Relaxed structures: P-3m1 TiTe2(0001) on Fm-3m LiF(100)

3 cells of TiTe2(0001) on 5 of LiF(100), with [11-20] along [001]; the film is strained by +4.9% and +0.9% in the plane and −3.5% along its normal. The learned potential PET-MAD placed the film on the substrate, for up to three pairs of terminations. DFT then relaxed up to 6 Å on each side of the interface, with the rest of the substrate held and the rest of the film rigid, and the same atoms of each slab alone.

The interface (45 F, 45 Li, 12 Te and 6 Ti atoms), relaxed in r2SCAN+rVV10:
108
Lattice="2.8046 2.8046 0 -8.4139 5.6093 0 0 0 43.2" pbc="T T F"
F -1.398 1.402 7.181
F -4.202 4.207 7.181
F -1.398 4.207 7.181
F -7.007 7.011 7.181
F -4.202 7.011 7.181
Li -2.803 2.803 7.263
Li 0.001 2.803 7.263
Li -5.608 5.607 7.263
Li -2.803 5.607 7.263
Li -5.608 8.412 7.263
Li -1.398 1.404 9.196
F -2.802 2.804 9.207
F 0.003 2.804 9.207
Li -4.203 4.209 9.196
Li -1.398 4.209 9.196
F -8.411 5.609 9.207
F -5.607 5.609 9.207
F -2.802 5.609 9.207
Li -7.007 7.013 9.196
Li -4.203 7.013 9.196
Li 0 0 11.196
F -1.402 1.402 11.196
F 1.402 1.402 11.196
Li -2.805 2.805 11.196
Li 0 2.805 11.196
F -4.207 4.207 11.196
F -1.402 4.207 11.196
Li -5.609 5.609 11.196
Li -2.805 5.609 11.196
F -4.207 7.012 11.196
F 0 0 13.179
Li -1.402 1.402 13.179
Li 1.402 1.402 13.179
F -2.805 2.805 13.179
F 0 2.805 13.179
Li -4.207 4.207 13.179
Li -1.402 4.207 13.179
F -5.609 5.609 13.179
F -2.805 5.609 13.179
Li -4.207 7.012 13.179
Li 0 0 15.163
F -1.402 1.402 15.163
F 1.402 1.402 15.163
Li -2.805 2.805 15.163
Li 0 2.805 15.163
F -4.207 4.207 15.163
F -1.402 4.207 15.163
Li -5.609 5.609 15.163
Li -2.805 5.609 15.163
F -4.207 7.012 15.163
F 0 0 17.146
Li -1.402 1.402 17.146
Li 1.402 1.402 17.146
F -2.805 2.805 17.146
F 0 2.805 17.146
Li -4.207 4.207 17.146
Li -1.402 4.207 17.146
F -5.609 5.609 17.146
F -2.805 5.609 17.146
Li -4.207 7.012 17.146
Li -0.001 0.003 19.129
F -1.404 1.405 19.138
F 1.402 1.405 19.135
Li -2.806 2.805 19.133
Li -0.002 2.807 19.132
F -4.206 4.207 19.138
F -1.403 4.207 19.139
Li -5.608 5.61 19.128
Li -2.804 5.609 19.131
F -4.206 7.013 19.135
F -0.001 0.007 21.115
Li -1.405 1.405 21.13
Li 1.404 1.406 21.121
F -2.807 2.804 21.129
F -0.002 2.807 21.126
Li -4.206 4.207 21.129
Li -1.405 4.207 21.132
F -5.605 5.612 21.114
F -2.804 5.61 21.125
Li -4.205 7.016 21.119
Li 0.003 0.004 23.062
F -1.402 1.399 23.149
Li -2.808 2.805 23.085
Li -0.001 2.806 23.077
F -4.212 4.212 23.144
F -1.411 4.203 23.137
Li -5.606 5.615 23.059
Li -2.806 5.613 23.074
F -6.999 7.014 23.115
F -4.205 7.027 23.114
Te 0.474 1.449 26.386
Te -3.254 2.389 26.385
Te -4.196 6.109 26.391
Ti -1.093 3.026 28.044
Ti -4.836 3.951 28.047
Ti -5.77 7.694 28.037
Te 1.074 3.661 29.687
Te -2.669 4.591 29.694
Te -6.411 5.528 29.686
Te 0.419 1.507 32.908
Te -3.321 2.442 32.908
Te -4.256 6.181 32.908
Ti -1.154 3.062 34.563
Ti -4.894 3.997 34.563
Ti -5.829 7.737 34.563
Te 1.016 3.71 36.22
Te -2.724 4.645 36.22
Te -6.463 5.58 36.22

The strained slab of P-3m1 TiTe2(0001) alone (12 Te and 6 Ti atoms), relaxed in r2SCAN+rVV10:
18
Lattice="2.8046 2.8046 0 -8.4139 5.6093 0 0 0 23.04" pbc="T T F"
Te 0.486 1.454 6.57
Te -3.253 2.389 6.57
Te -4.188 6.128 6.57
Ti -1.089 3.029 8.229
Ti -4.829 3.964 8.229
Ti -5.764 7.703 8.229
Te 1.077 3.667 9.872
Te -2.662 4.602 9.872
Te -6.402 5.537 9.872
Te 0.43 1.518 13.035
Te -3.31 2.453 13.035
Te -4.245 6.193 13.035
Ti -1.143 3.074 14.69
Ti -4.883 4.008 14.69
Ti -5.817 7.748 14.69
Te 1.027 3.722 16.347
Te -2.713 4.656 16.347
Te -6.452 5.591 16.347
